Relaxed structures: Pm-3m CsCl(110) on Ia-3 La2O3(110)

4 cells of CsCl(110) on 1 of La2O3(110), with [1-1-2] along [1-1-1]; the film is strained by −2.1% and −2.1% in the plane and +1.5% along its normal. The learned potential PET-MAD placed the film on the substrate, for up to three pairs of terminations. DFT then relaxed up to 6 Å on each side of the interface, with the rest of the substrate held and the rest of the film rigid, and the same atoms of each slab alone.

The interface (28 Cl, 28 Cs, 40 La and 60 O atoms), relaxed in r2SCAN+rVV10:
156
Lattice="9.8162 0 0 -3.2721 9.2548 0 0 0 51.84" pbc="T T F"
O 0.89 4.561 6.635
La 4.711 0.272 6.691
O 4.1 2.507 6.703
O 7.115 6.402 6.835
La 1.665 2.4 6.923
La 4.948 6.988 6.896
O 2.652 7.501 6.915
La -1.365 4.477 7.082
O 2.568 0.045 7.246
O -0.659 2.122 7.172
La 1.816 5.771 8.412
O 4.325 5.663 8.618
O 5.628 8.332 8.578
O 5.627 0.937 8.665
La -1.796 7.83 8.701
La 4.753 3.272 8.798
O 2.262 3.368 8.943
O 7.13 3.611 8.894
O -0.551 5.779 8.895
La 8.031 1.32 9.009
O -0.788 9.168 10.493
O 2.236 6.903 10.558
La 4.723 7.082 10.59
O -0.532 2.456 10.716
La 4.898 0.006 10.796
La -1.616 4.638 10.796
O 7.094 6.813 10.846
La 1.826 2.185 11.006
O 4.312 2.358 11.006
O 7.343 0.053 11.089
La -1.45 7.966 12.547
O 7.095 3.458 12.618
O 4.314 5.945 12.633
O -0.551 5.642 12.708
La 8.367 1.421 12.776
O 2.231 3.675 12.844
La 1.822 6.048 12.776
O 0.895 0.901 12.933
O 0.895 8.362 12.918
La 4.722 3.602 13.004
O 4.167 9.246 14.479
La 7.994 4.759 14.551
O -2.488 7.166 14.569
O 4.056 2.019 14.69
La 1.636 2.314 14.779
La 4.908 6.941 14.779
O -0.784 2.609 14.869
O 2.488 6.716 14.99
La 1.822 9.123 15.008
O 5.649 4.636 15.08
La 8.367 1.025 16.555
O 2.377 3.726 16.626
O -0.895 5.52 16.64
O 1.041 0.953 16.715
La 4.722 3.207 16.783
La -1.823 7.834 16.783
O 5.993 1.169 16.941
O 5.503 7.937 16.926
O 0.551 8.241 16.851
La 1.45 5.916 17.011
O 5.76 4.558 18.487
O 8.775 2.271 18.576
La 1.45 2.446 18.558
O 2.721 7.071 18.697
La 4.908 0 18.787
La -1.636 4.627 18.787
O 3.823 2.184 18.876
La 5.095 6.809 19.015
O -2.231 6.984 18.997
O 0.784 4.697 19.087
O 1.048 1.296 20.637
La 5.103 3.344 20.568
O 0.538 8.083 20.636
O 6.003 1.001 20.736
La 8.368 1.42 20.772
La 1.827 6.044 20.793
O 5.504 8.308 20.845
O 7.452 3.751 20.938
O 4.158 5.526 20.943
La -1.844 8.227 20.984
O 0.942 4.597 22.531
La 4.726 0.104 22.58
O 4.065 2.51 22.568
O 7.303 6.674 22.726
La 1.649 2.31 22.808
La 4.859 6.938 22.857
O 2.456 7.217 22.901
O 9.031 2.07 23.006
La -1.455 4.508 23.068
O -0.896 9.242 23.148
La 1.816 5.547 24.555
O 4.241 5.458 24.557
O 5.699 8.411 24.612
O 5.676 0.873 24.653
La 4.716 3.222 24.747
O 7.092 3.49 24.728
La -1.842 7.832 24.653
La 7.88 1.251 24.848
O -0.529 5.971 24.808
O 2.249 3.246 24.897
Cs 4.94 6.901 27.247
Cs -1.597 4.701 27.357
Cs 4.943 0.015 27.582
Cl 1.715 5.878 27.606
Cl -1.61 8.23 27.619
Cl 8.248 1.215 27.742
Cs 1.665 2.433 27.659
Cl 4.938 3.435 27.734
Cl 6.584 5.846 30.444
Cl 3.314 1.199 30.527
Cl 0.037 3.541 30.521
Cs 3.328 4.713 30.537
Cs 0.026 6.976 30.519
Cl 3.308 8.154 30.476
Cs 0.028 0.026 30.551
Cs 6.595 2.389 30.569
Cs 4.946 0.056 33.444
Cl 8.218 1.213 33.444
Cs 1.674 2.37 33.444
Cl 4.946 3.527 33.444
Cs -1.598 4.683 33.444
Cl 1.674 5.84 33.444
Cs 4.946 6.997 33.444
Cl -1.598 8.154 33.444
Cs 0.038 0.056 36.381
Cl 3.31 1.213 36.381
Cs 6.582 2.37 36.381
Cl 0.038 3.527 36.381
Cs 3.31 4.683 36.381
Cl 6.582 5.84 36.381
Cs 0.038 6.997 36.381
Cl 3.31 8.154 36.381
Cs 4.946 0.056 39.318
Cl 8.218 1.213 39.318
Cs 1.674 2.37 39.318
Cl 4.946 3.527 39.318
Cs -1.598 4.683 39.318
Cl 1.674 5.84 39.318
Cs 4.946 6.997 39.318
Cl -1.598 8.154 39.318
Cs 0.047 0.064 42.271
Cl 3.314 1.219 42.29
Cs 6.591 2.377 42.271
Cl 0.042 3.532 42.29
Cs 3.319 4.691 42.271
Cl 6.586 5.846 42.29
Cs 0.047 7.005 42.271
Cl 3.314 8.16 42.29
Cs 4.95 0.057 45.202
Cl 8.219 1.211 45.178
Cs 1.678 2.37 45.202
Cl 4.947 3.525 45.178
Cs -1.594 4.684 45.202
Cl 1.675 5.839 45.178
Cs 4.95 6.998 45.202
Cl -1.597 8.152 45.178

The strained slab of Pm-3m CsCl(110) alone (28 Cl and 28 Cs atoms), relaxed in r2SCAN+rVV10:
56
Lattice="9.8162 0 0 -3.2721 9.2548 0 0 0 30.72" pbc="T T F"
Cs 4.924 0.047 6.531
Cs -1.621 4.672 6.533
Cs 4.924 6.991 6.543
Cl 8.194 1.204 6.558
Cs 1.657 2.353 6.552
Cl 4.918 3.515 6.564
Cl 1.649 5.83 6.563
Cl -1.623 8.138 6.557
Cs 0.013 0.045 9.472
Cl 3.284 1.201 9.453
Cs 6.559 2.363 9.463
Cl 0.013 3.516 9.459
Cs 3.28 4.673 9.462
Cl 6.557 5.83 9.456
Cs 0.015 6.987 9.468
Cl 3.286 8.146 9.456
Cs 4.919 0.045 12.431
Cl 8.191 1.202 12.431
Cs 1.647 2.359 12.431
Cl 4.919 3.516 12.431
Cs -1.625 4.673 12.431
Cl 1.647 5.829 12.431
Cs 4.919 6.986 12.431
Cl -1.625 8.143 12.431
Cs 0.011 0.045 15.368
Cl 3.283 1.202 15.368
Cs 6.555 2.359 15.368
Cl 0.011 3.516 15.368
Cs 3.283 4.673 15.368
Cl 6.555 5.829 15.368
Cs 0.011 6.986 15.368
Cl 3.283 8.143 15.368
Cs 4.919 0.045 18.305
Cl 8.191 1.202 18.305
Cs 1.647 2.359 18.305
Cl 4.919 3.516 18.305
Cs -1.625 4.673 18.305
Cl 1.647 5.829 18.305
Cs 4.919 6.986 18.305
Cl -1.625 8.143 18.305
Cs 0.02 0.053 21.258
Cl 3.287 1.208 21.277
Cs 6.564 2.366 21.258
Cl 0.015 3.522 21.277
Cs 3.292 4.68 21.258
Cl 6.559 5.835 21.277
Cs 0.02 6.994 21.258
Cl 3.287 8.149 21.277
Cs 4.923 0.046 24.189
Cl 8.193 1.2 24.165
Cs 1.651 2.36 24.189
Cl 4.921 3.514 24.165
Cs -1.621 4.673 24.189
Cl 1.649 5.828 24.165
Cs 4.923 6.987 24.189
Cl -1.623 8.141 24.165

The interface (28 Cl, 28 Cs, 40 La and 60 O atoms), relaxed in r2SCAN+rVV10:
156
Lattice="9.8162 0 0 -3.2721 9.2548 0 0 0 51.84" pbc="T T F"
O 5.573 0.933 6.702
La 1.867 5.608 6.651
O 5.866 8.563 6.748
O 4.21 5.542 6.834
La 4.71 3.201 6.891
O -0.43 5.976 6.942
La -1.835 7.83 6.859
La 7.859 1.274 7.054
O 2.182 3.456 7.055
O 6.941 3.511 7.149
La 4.751 7.072 8.449
O -0.828 9.176 8.367
O 2.235 6.875 8.532
O -0.577 2.401 8.677
La -1.573 4.601 8.672
La 1.604 9.248 8.723
O 7.155 6.83 8.773
O 7.274 0.117 9.019
La 1.767 2.192 8.985
O 4.268 2.349 9.004
O 7.106 3.474 10.595
O 4.337 5.976 10.585
La -1.453 7.955 10.563
O -0.543 5.659 10.706
La 8.341 1.429 10.761
O 2.224 3.686 10.834
La 1.822 6.041 10.762
O 0.886 0.883 10.912
O 0.866 8.359 10.897
La 4.739 3.617 10.97
O 4.167 9.246 12.442
La 7.994 4.759 12.514
O -2.488 7.166 12.531
O 4.056 2.019 12.653
La 1.636 2.314 12.742
La 4.908 6.941 12.742
O -0.784 2.609 12.832
O 5.649 4.636 13.042
O 2.488 6.716 12.953
La 1.822 9.123 12.971
La 8.367 1.025 14.518
O 2.377 3.726 14.588
O -0.895 5.52 14.603
O 1.041 0.953 14.678
La 4.722 3.207 14.746
La -1.823 7.834 14.746
O 0.551 8.241 14.814
O 5.993 1.169 14.903
O 5.503 7.937 14.889
La 1.45 5.916 14.974
O 5.76 4.558 16.449
O 8.775 2.271 16.539
La 1.45 2.446 16.521
La 4.908 0 16.75
La -1.636 4.627 16.75
O 2.721 7.071 16.66
O 3.823 2.184 16.839
O 0.784 4.697 17.05
La 5.095 6.809 16.978
O -2.231 6.984 16.96
La 5.095 3.339 18.525
O 1.041 1.318 18.611
O 0.551 8.085 18.596
O 5.993 1.014 18.686
La 8.367 1.421 18.753
La 1.822 6.048 18.753
O 5.503 8.302 18.821
O 7.439 3.735 18.896
O 4.167 5.529 18.911
La -1.823 8.23 18.982
La 4.712 0.14 20.531
O 4.051 2.541 20.534
O 0.879 4.63 20.453
La 1.635 2.313 20.737
O 7.332 6.641 20.685
La 4.912 6.948 20.758
O 2.493 7.252 20.844
O 9.03 2.091 20.964
La -1.437 4.491 20.954
O 2.361 0.01 21.076
O 5.634 0.913 22.621
La 1.847 5.692 22.553
O 4.292 5.603 22.681
O 5.637 8.334 22.652
La 4.733 3.232 22.759
La -1.844 7.819 22.836
O 2.252 3.317 22.877
O 7.126 3.626 22.875
O -0.546 5.768 22.952
La 8.027 1.285 23.059
O 2.439 0.008 24.457
O 2.219 6.944 24.524
La 4.686 7.122 24.529
O -0.441 2.534 24.59
La -1.607 4.628 24.623
La 4.938 0.012 24.703
O 6.989 6.568 24.706
La 1.89 2.149 24.829
O 7.267 0.046 24.939
O 4.256 2.395 24.899
Cs -1.772 8.031 27.243
Cs 8.179 1.151 27.423
Cs 1.63 5.863 27.491
Cs 4.923 3.414 27.603
Cl -1.614 4.613 27.63
Cl 4.83 6.861 27.582
Cl 1.636 2.383 27.741
Cl 1.525 9.24 27.696
Cl -0.037 6.919 30.445
Cl 6.511 9.229 30.437
Cs 3.217 1.115 30.543
Cl 6.515 2.3 30.497
Cs -0.043 3.456 30.542
Cl 3.236 4.628 30.484
Cs 6.517 5.791 30.499
Cs 3.249 8.098 30.509
Cs 8.144 1.143 33.421
Cl 1.6 2.3 33.421
Cs 4.872 3.457 33.421
Cl 8.144 4.614 33.421
Cs 1.6 5.771 33.421
Cl 4.872 6.928 33.421
Cs -1.673 8.085 33.421
Cl 1.6 9.242 33.421
Cs 3.236 1.143 36.358
Cl 6.508 2.3 36.358
Cs -0.036 3.457 36.358
Cl 3.236 4.614 36.358
Cs 6.508 5.771 36.358
Cl -0.036 6.928 36.358
Cs 3.236 8.085 36.358
Cl 6.508 9.242 36.358
Cs 8.144 1.143 39.295
Cl 1.6 2.3 39.295
Cs 4.872 3.457 39.295
Cl 8.144 4.614 39.295
Cs 1.6 5.771 39.295
Cl 4.872 6.928 39.295
Cs -1.673 8.085 39.295
Cl 1.6 9.242 39.295
Cs 3.245 1.151 42.248
Cs -0.027 3.465 42.248
Cs 6.517 5.779 42.248
Cs 3.245 8.092 42.248
Cl 6.512 2.306 42.267
Cl 3.24 4.62 42.267
Cl -0.032 6.934 42.267
Cl 6.512 9.247 42.267
Cs 8.148 1.144 45.18
Cl 1.601 2.299 45.155
Cs 4.876 3.458 45.18
Cl 8.145 4.612 45.155
Cs 1.604 5.772 45.18
Cl 4.873 6.926 45.155
Cs -1.668 8.085 45.18
Cl 1.601 9.24 45.155
